Relaxed structures from a DFT study of the etch step (*N)3SiF + CHF3(g) → (*N)2SiF2 + *N(CHF2) (CHF3 breaking the Si-N back bond) on amorphous Si3N4 with 4.3 F and 4.3 NH per nm²

They can include metastable forms, forms that only their symmetry keeps from distorting, and reference structures, such as a clean host or a free molecule. Many lattices were held, and may come from another functional. Learned potentials proposed many of the starting structures, and made any amorphous part.

A slab (1 C, 8 F, 19 H, 41 N and 31 Si atoms), relaxed in r2SCAN+rVV10 with the first 39 atoms held:
100
Lattice="10.7284 0 0 0.5929 10.8538 0 0 0 25" pbc="T T F"
H 2.188 4.547 6
H 5.754 2.33 6.18
H 10.494 4.261 6.169
H 3.997 7.335 6.398
H 6.981 8.052 6.418
H 3.483 2.948 6.589
H 6.258 10.457 6.727
H 5.228 4.859 6.786
Si 1.007 4.577 6.898
H 1.956 8.568 7.009
H 10.335 1.802 7.179
N 3.734 6.919 7.282
Si 5.192 1.868 7.478
N 3.711 2.662 7.536
N 8.811 6.255 7.483
H 2.967 10.382 7.474
N 5.474 0.144 7.553
H 8.732 0.884 7.606
H 11.187 8.916 7.608
N 0.959 6.191 7.706
Si 7.428 7.49 7.714
N 8.138 0.096 7.828
Si 4.791 5.75 7.882
Si 2.231 7.385 7.867
N 10.335 8.554 8.019
N 1.193 3.546 8.275
Si 10.277 6.88 8.401
N 3.258 10.443 8.433
Si 10.619 2.415 8.501
N 6.178 6.616 8.522
Si 6.697 0.455 8.707
N 6.376 2.136 8.839
Si 2.889 3.427 8.774
Si 9.291 9.658 8.783
Si 8.696 4.95 8.914
N 7.897 8.588 8.904
N 9.094 3.269 8.985
N 3.942 4.813 9.137
N 2.371 7.853 9.543
Si 2.266 0.798 9.617
N 0.543 1.139 9.562
Si 3.483 9.262 9.636
Si 7.494 3.033 9.816
N 9.794 5.96 9.792
N 7.268 4.739 9.882
N 3.084 2.269 10.001
N 4.981 8.64 10.028
Si 6.64 8.916 10.038
Si 6.42 6.199 10.211
N 7.105 10.531 10.346
N 9.645 10.513 10.313
Si 3.923 5.1 10.826
N 3.426 10.565 10.809
Si 10.526 0.255 10.893
Si 1.954 7.075 11.112
N 7.059 7.577 11.068
N 5.008 6.294 11.24
N 2.296 5.343 11.281
N 7.784 2.451 11.421
Si 10.017 5.754 11.461
Si 8.428 10.327 11.518
Si 3.66 2.458 11.625
N 4.645 3.806 11.637
Si 4.687 7.946 11.636
N 0.962 9.681 11.619
N 11.095 7.058 11.745
N 10.497 4.111 11.83
N 3.026 7.999 12.148
N 4.747 1.271 12.215
Si 9.421 2.746 12.235
N 10.48 1.361 12.254
Si 1.43 4.245 12.344
Si 4.378 10.706 12.262
Si 10.635 8.571 12.442
N 8.953 8.857 12.374
Si 6.467 1.743 12.488
H 4.996 4.093 12.545
N 8.705 6.021 12.535
Si 7.919 7.509 12.506
N 2.214 2.711 12.569
N 5.274 9.272 12.613
N 7.387 0.385 12.89
Si 2.128 9.366 12.864
Si 1.269 1.399 13.203
H 8.64 5.408 13.339
N 2.931 10.848 13.312
H 5.525 9.138 13.586
F 6.293 2.772 13.697
F 8.972 3.048 13.734
F 1.405 4.935 13.786
F 7.026 7.56 13.832
H 7.958 10.751 13.774
N 0.856 8.796 13.881
H 0.951 8.125 14.63
F 0.813 1.787 14.669
F 5.188 0.203 15.098
H 3.929 1.774 15.094
C 4.427 1.095 15.789
F 3.548 0.4 16.509
F 5.237 1.757 16.616

A slab (1 C, 8 F, 19 H, 41 N and 31 Si atoms), relaxed in r2SCAN+rVV10 with the first 39 atoms held:
100
Lattice="10.7284 0 0 0.5929 10.8538 0 0 0 25" pbc="T T F"
H 2.188 4.547 6
H 5.754 2.33 6.18
H 10.494 4.261 6.169
H 3.997 7.335 6.398
H 6.981 8.052 6.418
H 3.483 2.948 6.589
H 6.258 10.457 6.727
H 5.228 4.859 6.786
Si 1.007 4.577 6.898
H 1.956 8.568 7.009
H 10.335 1.802 7.179
N 3.734 6.919 7.282
Si 5.192 1.868 7.478
N 3.711 2.662 7.536
N 8.811 6.255 7.483
H 2.967 10.382 7.474
N 5.474 0.144 7.553
H 8.732 0.884 7.606
H 11.187 8.916 7.608
N 0.959 6.191 7.706
Si 7.428 7.49 7.714
N 8.138 0.096 7.828
Si 4.791 5.75 7.882
Si 2.231 7.385 7.867
N 10.335 8.554 8.019
N 1.193 3.546 8.275
Si 10.277 6.88 8.401
N 3.258 10.443 8.433
Si 10.619 2.415 8.501
N 6.178 6.616 8.522
Si 6.697 0.455 8.707
N 6.376 2.136 8.839
Si 2.889 3.427 8.774
Si 9.291 9.658 8.783
Si 8.696 4.95 8.914
N 7.897 8.588 8.904
N 9.094 3.269 8.985
N 3.942 4.813 9.137
N 2.371 7.853 9.543
Si 2.237 0.795 9.645
N 0.519 1.116 9.564
Si 3.479 9.268 9.654
Si 7.495 3.034 9.82
N 9.797 5.936 9.771
N 7.276 4.742 9.881
N 4.986 8.656 10.035
Si 6.645 8.93 10.041
N 2.991 2.31 10.078
Si 6.438 6.204 10.206
N 9.679 10.437 10.323
N 7.136 10.535 10.361
Si 3.989 5.082 10.815
N 3.372 10.564 10.846
Si 10.544 0.208 10.918
Si 1.989 7.037 11.069
N 7.06 7.593 11.08
N 5.044 6.29 11.249
N 2.364 5.329 11.274
N 7.808 2.43 11.408
Si 10.053 5.703 11.421
N 4.858 3.763 11.453
Si 8.466 10.254 11.531
Si 3.76 2.501 11.617
N 0.387 7.016 11.634
Si 4.723 7.948 11.642
N 10.579 4.06 11.785
N 0.936 9.66 11.756
N 3.057 7.943 12.114
N 4.734 1.241 12.219
N 10.475 1.335 12.25
Si 9.464 2.735 12.209
H 5.311 4.062 12.311
Si 4.27 10.717 12.348
Si 1.479 4.326 12.39
N 8.986 8.792 12.407
Si 6.486 1.673 12.457
N 8.741 5.968 12.501
Si 7.943 7.457 12.505
Si 10.657 8.452 12.463
N 5.216 9.291 12.648
N 2.582 3.041 12.843
N 7.372 0.3 12.881
Si 2.138 9.19 12.926
H 8.675 5.353 13.304
N 2.816 10.726 13.424
Si 0.735 0.852 13.634
H 5.604 9.171 13.575
F 6.358 2.707 13.67
F 9.008 3.06 13.702
F 1.207 5.216 13.687
H 7.659 0.025 13.809
F 7.028 7.478 13.815
N 0.93 8.419 13.878
H 4.289 3.632 13.998
C 3.303 3.174 14.123
H 1.102 7.551 14.369
F 10.465 0.016 14.542
F 0.878 2.127 14.555
F 3.517 1.951 14.681
F 2.651 3.895 15.05

A slab (1 C, 8 F, 19 H, 41 N and 31 Si atoms), relaxed in r2SCAN+rVV10 with the first 39 atoms held:
100
Lattice="10.7284 0 0 0.5929 10.8538 0 0 0 25" pbc="T T F"
H 2.188 4.547 6
H 5.754 2.33 6.18
H 10.494 4.261 6.169
H 3.997 7.335 6.398
H 6.981 8.052 6.418
H 3.483 2.948 6.589
H 6.258 10.457 6.727
H 5.228 4.859 6.786
Si 1.007 4.577 6.898
H 1.956 8.568 7.009
H 10.335 1.802 7.179
N 3.734 6.919 7.282
Si 5.192 1.868 7.478
N 3.711 2.662 7.536
N 8.811 6.255 7.483
H 2.967 10.382 7.474
N 5.474 0.144 7.553
H 8.732 0.884 7.606
H 11.187 8.916 7.608
N 0.959 6.191 7.706
Si 7.428 7.49 7.714
N 8.138 0.096 7.828
Si 4.791 5.75 7.882
Si 2.231 7.385 7.867
N 10.335 8.554 8.019
N 1.193 3.546 8.275
Si 10.277 6.88 8.401
N 3.258 10.443 8.433
Si 10.619 2.415 8.501
N 6.178 6.616 8.522
Si 6.697 0.455 8.707
N 6.376 2.136 8.839
Si 2.889 3.427 8.774
Si 9.291 9.658 8.783
Si 8.696 4.95 8.914
N 7.897 8.588 8.904
N 9.094 3.269 8.985
N 3.942 4.813 9.137
N 2.371 7.853 9.543
Si 2.269 0.8 9.617
N 0.545 1.141 9.562
Si 3.482 9.262 9.637
Si 7.496 3.032 9.816
N 9.793 5.962 9.793
N 7.268 4.738 9.884
N 3.087 2.27 10.002
N 4.979 8.641 10.029
Si 6.639 8.915 10.036
Si 6.418 6.198 10.212
N 7.101 10.53 10.342
N 9.642 10.523 10.311
Si 3.922 5.099 10.827
N 3.427 10.566 10.808
Si 10.527 0.256 10.889
Si 1.954 7.075 11.112
N 7.055 7.577 11.068
N 5.005 6.295 11.238
N 2.294 5.343 11.28
N 7.79 2.445 11.42
Si 10.014 5.755 11.462
Si 8.423 10.336 11.511
Si 3.661 2.46 11.631
N 4.646 3.807 11.64
Si 4.686 7.946 11.637
N 0.961 9.676 11.605
N 11.095 7.058 11.748
N 10.494 4.111 11.83
N 3.024 8.001 12.15
N 4.749 1.27 12.22
Si 9.424 2.744 12.233
N 10.482 1.355 12.257
Si 1.428 4.248 12.344
Si 4.376 10.709 12.264
Si 10.629 8.574 12.433
N 8.949 8.863 12.36
Si 6.466 1.75 12.49
N 8.703 6.025 12.536
Si 7.917 7.514 12.506
N 2.21 2.714 12.565
H 4.99 4.094 12.551
N 5.273 9.274 12.618
N 7.381 0.387 12.894
Si 2.125 9.369 12.855
Si 1.281 1.402 13.202
H 8.644 5.421 13.347
N 2.929 10.846 13.308
H 5.507 9.122 13.593
F 6.309 2.792 13.683
F 8.983 3.028 13.739
H 7.882 10.696 13.742
F 1.399 4.938 13.784
F 7.026 7.569 13.832
N 0.842 8.822 13.875
H 0.922 8.173 14.647
F 0.794 1.773 14.665
H 9.606 0.336 14.822
F 8.793 9.928 15.521
C 9.106 0.063 15.75
F 8.441 1.101 16.265
F 10.566 10.467 16.659

A slab (1 C, 8 F, 19 H, 41 N and 31 Si atoms), relaxed in r2SCAN+rVV10 with the first 39 atoms held:
100
Lattice="10.7284 0 0 0.5929 10.8538 0 0 0 25" pbc="T T F"
H 2.188 4.547 6
H 5.754 2.33 6.18
H 10.494 4.261 6.169
H 3.997 7.335 6.398
H 6.981 8.052 6.418
H 3.483 2.948 6.589
H 6.258 10.457 6.727
H 5.228 4.859 6.786
Si 1.007 4.577 6.898
H 1.956 8.568 7.009
H 10.335 1.802 7.179
N 3.734 6.919 7.282
Si 5.192 1.868 7.478
N 3.711 2.662 7.536
N 8.811 6.255 7.483
H 2.967 10.382 7.474
N 5.474 0.144 7.553
H 8.732 0.884 7.606
H 11.187 8.916 7.608
N 0.959 6.191 7.706
Si 7.428 7.49 7.714
N 8.138 0.096 7.828
Si 4.791 5.75 7.882
Si 2.231 7.385 7.867
N 10.335 8.554 8.019
N 1.193 3.546 8.275
Si 10.277 6.88 8.401
N 3.258 10.443 8.433
Si 10.619 2.415 8.501
N 6.178 6.616 8.522
Si 6.697 0.455 8.707
N 6.376 2.136 8.839
Si 2.889 3.427 8.774
Si 9.291 9.658 8.783
Si 8.696 4.95 8.914
N 7.897 8.588 8.904
N 9.094 3.269 8.985
N 3.942 4.813 9.137
N 2.371 7.853 9.543
Si 2.266 0.798 9.617
N 0.543 1.139 9.562
Si 3.483 9.262 9.637
Si 7.494 3.034 9.816
N 9.794 5.96 9.792
N 7.268 4.74 9.882
N 3.083 2.269 10.001
N 4.981 8.64 10.028
Si 6.64 8.916 10.038
Si 6.42 6.199 10.211
N 7.105 10.531 10.346
N 9.644 10.514 10.313
Si 3.923 5.099 10.826
N 3.425 10.565 10.809
Si 10.525 0.255 10.893
Si 1.954 7.075 11.112
N 7.059 7.577 11.067
N 5.008 6.294 11.239
N 2.296 5.342 11.281
N 7.784 2.451 11.422
Si 10.017 5.754 11.461
Si 8.428 10.327 11.518
Si 3.66 2.458 11.626
N 4.645 3.805 11.637
Si 4.687 7.945 11.636
N 0.962 9.681 11.62
N 11.095 7.058 11.745
N 10.497 4.111 11.83
N 3.026 8 12.148
N 4.747 1.27 12.215
Si 9.421 2.747 12.235
N 10.48 1.361 12.254
Si 1.43 4.245 12.344
Si 4.378 10.706 12.262
Si 10.636 8.571 12.443
N 8.953 8.857 12.374
Si 6.466 1.743 12.489
H 4.997 4.092 12.545
N 8.706 6.021 12.535
Si 7.919 7.509 12.506
N 2.213 2.71 12.569
N 5.273 9.272 12.614
N 7.386 0.385 12.89
Si 2.129 9.366 12.864
Si 1.268 1.399 13.202
H 8.636 5.406 13.336
N 2.932 10.848 13.312
H 5.529 9.139 13.586
F 6.293 2.773 13.696
F 8.973 3.05 13.733
F 1.407 4.935 13.786
F 7.026 7.561 13.832
H 7.96 10.752 13.774
N 0.857 8.796 13.881
H 0.952 8.121 14.628
F 0.816 1.785 14.669
F 5.188 0.185 15.105
H 3.845 1.685 15.129
C 4.395 1.036 15.814
F 3.57 0.295 16.551
F 5.185 1.74 16.624

A slab (1 C, 8 F, 19 H, 41 N and 31 Si atoms), relaxed in r2SCAN+rVV10 with the first 39 atoms held:
100
Lattice="10.7284 0 0 0.5929 10.8538 0 0 0 25" pbc="T T F"
H 2.188 4.547 6
H 5.754 2.33 6.18
H 10.494 4.261 6.169
H 3.997 7.335 6.398
H 6.981 8.052 6.418
H 3.483 2.948 6.589
H 6.258 10.457 6.727
H 5.228 4.859 6.786
Si 1.007 4.577 6.898
H 1.956 8.568 7.009
H 10.335 1.802 7.179
N 3.734 6.919 7.282
Si 5.192 1.868 7.478
N 3.711 2.662 7.536
N 8.811 6.255 7.483
H 2.967 10.382 7.474
N 5.474 0.144 7.553
H 8.732 0.884 7.606
H 11.187 8.916 7.608
N 0.959 6.191 7.706
Si 7.428 7.49 7.714
N 8.138 0.096 7.828
Si 4.791 5.75 7.882
Si 2.231 7.385 7.867
N 10.335 8.554 8.019
N 1.193 3.546 8.275
Si 10.277 6.88 8.401
N 3.258 10.443 8.433
Si 10.619 2.415 8.501
N 6.178 6.616 8.522
Si 6.697 0.455 8.707
N 6.376 2.136 8.839
Si 2.889 3.427 8.774
Si 9.291 9.658 8.783
Si 8.696 4.95 8.914
N 7.897 8.588 8.904
N 9.094 3.269 8.985
N 3.942 4.813 9.137
N 2.371 7.853 9.543
Si 2.269 0.8 9.617
N 0.545 1.141 9.562
Si 3.482 9.263 9.637
Si 7.496 3.032 9.816
N 9.793 5.961 9.793
N 7.268 4.738 9.884
N 3.087 2.27 10.003
N 4.979 8.641 10.029
Si 6.639 8.915 10.035
Si 6.418 6.198 10.212
N 7.101 10.53 10.341
N 9.642 10.523 10.31
Si 3.922 5.098 10.827
N 3.426 10.566 10.809
Si 10.526 0.257 10.889
Si 1.954 7.074 11.112
N 7.054 7.578 11.068
N 5.004 6.295 11.238
N 2.294 5.342 11.28
N 7.79 2.444 11.42
Si 10.015 5.755 11.462
Si 8.422 10.336 11.51
Si 3.66 2.459 11.632
N 4.645 3.807 11.641
Si 4.686 7.946 11.637
N 0.961 9.677 11.607
N 11.095 7.058 11.748
N 10.494 4.111 11.83
N 3.024 8 12.15
N 4.748 1.27 12.221
Si 9.424 2.744 12.234
N 10.481 1.356 12.257
Si 1.427 4.247 12.344
Si 4.375 10.709 12.264
Si 10.629 8.574 12.432
N 8.949 8.863 12.359
Si 6.466 1.75 12.49
N 8.704 6.026 12.536
Si 7.917 7.514 12.506
N 2.209 2.714 12.566
H 4.99 4.094 12.552
N 5.272 9.274 12.619
N 7.38 0.387 12.893
Si 2.124 9.368 12.855
Si 1.278 1.401 13.202
H 8.643 5.419 13.346
N 2.928 10.845 13.309
H 5.507 9.122 13.594
F 6.309 2.792 13.683
F 8.982 3.032 13.738
H 7.863 10.689 13.735
F 1.399 4.939 13.784
F 7.027 7.57 13.832
N 0.842 8.817 13.875
H 0.929 8.154 14.635
F 0.789 1.767 14.666
H 9.618 0.23 14.848
F 8.751 9.852 15.483
C 9.027 0.013 15.737
F 8.303 1.073 16.11
F 10.391 10.491 16.757

A slab (1 C, 8 F, 19 H, 41 N and 31 Si atoms), relaxed in r2SCAN+rVV10 with the first 39 atoms held:
100
Lattice="10.7284 0 0 0.5929 10.8538 0 0 0 25" pbc="T T F"
H 2.188 4.547 6
H 5.754 2.33 6.18
H 10.494 4.261 6.169
H 3.997 7.335 6.398
H 6.981 8.052 6.418
H 3.483 2.948 6.589
H 6.258 10.457 6.727
H 5.228 4.859 6.786
Si 1.007 4.577 6.898
H 1.956 8.568 7.009
H 10.335 1.802 7.179
N 3.734 6.919 7.282
Si 5.192 1.868 7.478
N 3.711 2.662 7.536
N 8.811 6.255 7.483
H 2.967 10.382 7.474
N 5.474 0.144 7.553
H 8.732 0.884 7.606
H 11.187 8.916 7.608
N 0.959 6.191 7.706
Si 7.428 7.49 7.714
N 8.138 0.096 7.828
Si 4.791 5.75 7.882
Si 2.231 7.385 7.867
N 10.335 8.554 8.019
N 1.193 3.546 8.275
Si 10.277 6.88 8.401
N 3.258 10.443 8.433
Si 10.619 2.415 8.501
N 6.178 6.616 8.522
Si 6.697 0.455 8.707
N 6.376 2.136 8.839
Si 2.889 3.427 8.774
Si 9.291 9.658 8.783
Si 8.696 4.95 8.914
N 7.897 8.588 8.904
N 9.094 3.269 8.985
N 3.942 4.813 9.137
N 2.371 7.853 9.543
Si 2.247 0.785 9.649
N 0.528 1.158 9.62
Si 3.488 9.254 9.633
Si 7.464 3.045 9.778
N 9.783 5.98 9.784
N 7.269 4.738 9.856
N 3.049 2.268 10.024
N 4.989 8.616 9.977
Si 6.656 8.903 10.054
Si 6.446 6.19 10.198
N 7.11 10.531 10.341
N 9.665 10.48 10.349
Si 3.902 5.081 10.828
N 3.409 10.539 10.861
Si 10.475 0.35 10.98
N 7.136 7.536 11.031
Si 1.948 7.077 11.076
N 2.251 5.351 11.196
N 5.038 6.246 11.219
N 7.647 2.513 11.386
Si 10.007 5.861 11.451
Si 8.415 10.343 11.544
Si 4.704 7.888 11.571
Si 3.529 2.414 11.693
N 4.48 3.793 11.742
N 11.085 7.181 11.673
N 10.443 4.214 11.815
N 0.991 9.881 11.861
N 3.053 7.954 12.102
N 4.713 1.254 12.181
N 10.198 1.549 12.247
Si 9.211 2.95 12.166
Si 4.544 10.59 12.188
Si 1.383 4.312 12.304
N 5.509 9.168 12.424
Si 6.388 1.784 12.474
Si 7.916 7.549 12.526
Si 10.664 8.641 12.517
N 8.96 8.907 12.451
N 2.044 2.693 12.601
H 4.845 4.085 12.642
N 8.738 6.09 12.568
N 7.317 0.428 12.876
Si 2.223 9.274 12.937
Si 0.722 1.886 13.392
H 8.716 5.479 13.374
H 5.647 9.052 13.426
N 3.418 10.375 13.514
F 8.656 3.36 13.603
F 6.189 2.778 13.699
F 1.478 5.128 13.677
H 7.38 0.005 13.791
F 7.015 7.551 13.847
N 0.962 8.63 13.935
F 0.811 0.688 14.408
F 0.23 3.003 14.407
H 1.085 7.78 14.474
C 3.761 10.549 14.858
F 3.484 1.002 15.11
F 4.933 9.854 15.181
H 2.995 10.226 15.563

A slab (1 C, 8 F, 19 H, 41 N and 31 Si atoms), relaxed in r2SCAN+rVV10 with the first 39 atoms held:
100
Lattice="10.7284 0 0 0.5929 10.8538 0 0 0 25" pbc="T T F"
H 2.188 4.547 6
H 5.754 2.33 6.18
H 10.494 4.261 6.169
H 3.997 7.335 6.398
H 6.981 8.052 6.418
H 3.483 2.948 6.589
H 6.258 10.457 6.727
H 5.228 4.859 6.786
Si 1.007 4.577 6.898
H 1.956 8.568 7.009
H 10.335 1.802 7.179
N 3.734 6.919 7.282
Si 5.192 1.868 7.478
N 3.711 2.662 7.536
N 8.811 6.255 7.483
H 2.967 10.382 7.474
N 5.474 0.144 7.553
H 8.732 0.884 7.606
H 11.187 8.916 7.608
N 0.959 6.191 7.706
Si 7.428 7.49 7.714
N 8.138 0.096 7.828
Si 4.791 5.75 7.882
Si 2.231 7.385 7.867
N 10.335 8.554 8.019
N 1.193 3.546 8.275
Si 10.277 6.88 8.401
N 3.258 10.443 8.433
Si 10.619 2.415 8.501
N 6.178 6.616 8.522
Si 6.697 0.455 8.707
N 6.376 2.136 8.839
Si 2.889 3.427 8.774
Si 9.291 9.658 8.783
Si 8.696 4.95 8.914
N 7.897 8.588 8.904
N 9.094 3.269 8.985
N 3.942 4.813 9.137
N 2.371 7.853 9.543
Si 2.247 0.785 9.65
N 0.528 1.159 9.621
Si 3.487 9.254 9.637
Si 7.465 3.045 9.779
N 9.783 5.978 9.783
N 7.269 4.737 9.857
N 3.047 2.268 10.023
N 4.989 8.618 9.982
Si 6.656 8.902 10.054
Si 6.446 6.19 10.197
N 7.11 10.53 10.341
N 9.665 10.482 10.349
Si 3.903 5.081 10.827
N 3.409 10.542 10.865
Si 10.476 0.349 10.98
N 7.136 7.535 11.031
Si 1.948 7.076 11.075
N 2.252 5.35 11.196
N 5.038 6.246 11.219
N 7.65 2.51 11.387
Si 10.008 5.858 11.45
Si 8.415 10.342 11.543
Si 4.703 7.887 11.575
Si 3.533 2.414 11.689
N 4.484 3.792 11.738
N 11.085 7.179 11.67
N 10.446 4.21 11.816
N 0.991 9.879 11.857
N 3.052 7.952 12.1
N 4.713 1.254 12.174
Si 9.213 2.947 12.169
Si 4.544 10.589 12.196
N 10.203 1.544 12.255
Si 1.386 4.314 12.306
N 8.959 8.905 12.449
N 5.512 9.167 12.431
Si 6.387 1.781 12.474
Si 7.918 7.546 12.524
Si 10.662 8.638 12.516
N 2.052 2.698 12.607
H 4.853 4.085 12.637
N 8.739 6.087 12.566
N 7.319 0.427 12.876
Si 2.219 9.272 12.932
Si 0.73 1.889 13.394
H 8.719 5.479 13.375
H 5.668 9.03 13.427
N 3.413 10.379 13.515
F 8.654 3.359 13.604
F 6.185 2.773 13.701
F 1.479 5.132 13.678
F 7.02 7.548 13.848
H 7.961 10.849 13.787
N 0.956 8.636 13.932
F 0.856 0.718 14.435
F 0.227 3.012 14.4
H 1.084 7.801 14.491
C 3.861 10.274 14.842
F 4.474 0.068 14.973
F 4.121 8.947 15.178
H 3.177 10.658 15.599

A slab (1 C, 8 F, 19 H, 41 N and 31 Si atoms), relaxed in r2SCAN+rVV10 with the first 39 atoms held:
100
Lattice="10.7284 0 0 0.5929 10.8538 0 0 0 25" pbc="T T F"
H 2.188 4.547 6
H 5.754 2.33 6.18
H 10.494 4.26 6.169
H 3.997 7.335 6.398
H 6.981 8.052 6.418
H 3.483 2.948 6.589
H 6.258 10.457 6.727
H 5.228 4.858 6.786
Si 1.007 4.578 6.898
H 1.956 8.568 7.009
H 10.335 1.802 7.178
N 3.734 6.919 7.282
Si 5.192 1.868 7.478
N 3.711 2.662 7.536
N 8.811 6.255 7.483
H 2.967 10.382 7.474
N 5.474 0.144 7.553
H 8.732 0.884 7.606
H 11.187 8.916 7.608
N 0.959 6.191 7.706
Si 7.428 7.49 7.714
N 8.138 0.096 7.828
Si 4.791 5.75 7.882
Si 2.231 7.385 7.867
N 10.335 8.554 8.019
N 1.193 3.546 8.276
Si 10.277 6.88 8.401
N 3.258 10.443 8.433
Si 10.619 2.415 8.501
N 6.178 6.616 8.522
Si 6.696 0.455 8.708
N 6.376 2.136 8.84
Si 2.89 3.427 8.774
Si 9.291 9.658 8.783
Si 8.696 4.95 8.914
N 7.897 8.588 8.904
N 9.094 3.269 8.985
N 3.942 4.813 9.137
N 2.371 7.853 9.543
Si 2.247 0.785 9.649
N 0.528 1.158 9.619
Si 3.488 9.254 9.633
Si 7.463 3.046 9.778
N 9.783 5.979 9.784
N 7.269 4.738 9.856
N 3.049 2.267 10.024
N 4.989 8.616 9.978
Si 6.656 8.903 10.054
Si 6.446 6.19 10.197
N 7.109 10.531 10.341
N 9.665 10.48 10.349
Si 3.902 5.081 10.828
N 3.409 10.54 10.861
Si 10.475 0.35 10.979
N 7.135 7.536 11.032
Si 1.948 7.077 11.076
N 2.251 5.351 11.195
N 5.037 6.246 11.219
N 7.646 2.514 11.387
Si 10.007 5.861 11.451
Si 8.415 10.343 11.544
Si 4.703 7.888 11.572
Si 3.529 2.414 11.694
N 4.479 3.793 11.743
N 11.085 7.181 11.672
N 10.444 4.214 11.815
N 0.99 9.882 11.862
N 3.053 7.954 12.102
N 4.712 1.254 12.184
N 10.197 1.55 12.244
Si 9.21 2.951 12.165
Si 4.542 10.591 12.19
Si 1.383 4.311 12.304
N 5.506 9.168 12.428
Si 6.388 1.784 12.476
Si 7.916 7.549 12.526
Si 10.663 8.64 12.516
N 8.96 8.906 12.451
N 2.043 2.692 12.6
H 4.847 4.086 12.642
N 8.737 6.09 12.567
N 7.317 0.428 12.876
Si 2.221 9.274 12.937
Si 0.721 1.884 13.391
H 8.717 5.48 13.374
H 5.645 9.053 13.43
N 3.412 10.379 13.514
F 8.658 3.36 13.604
F 6.189 2.778 13.701
F 1.48 5.128 13.677
H 7.373 -0.001 13.789
F 7.016 7.55 13.848
N 0.961 8.627 13.935
F 0.793 0.68 14.401
F 0.234 3.001 14.409
H 1.084 7.775 14.471
C 3.746 10.565 14.857
F 3.412 1.03 15.115
F 4.947 9.922 15.177
H 2.994 10.209 15.562
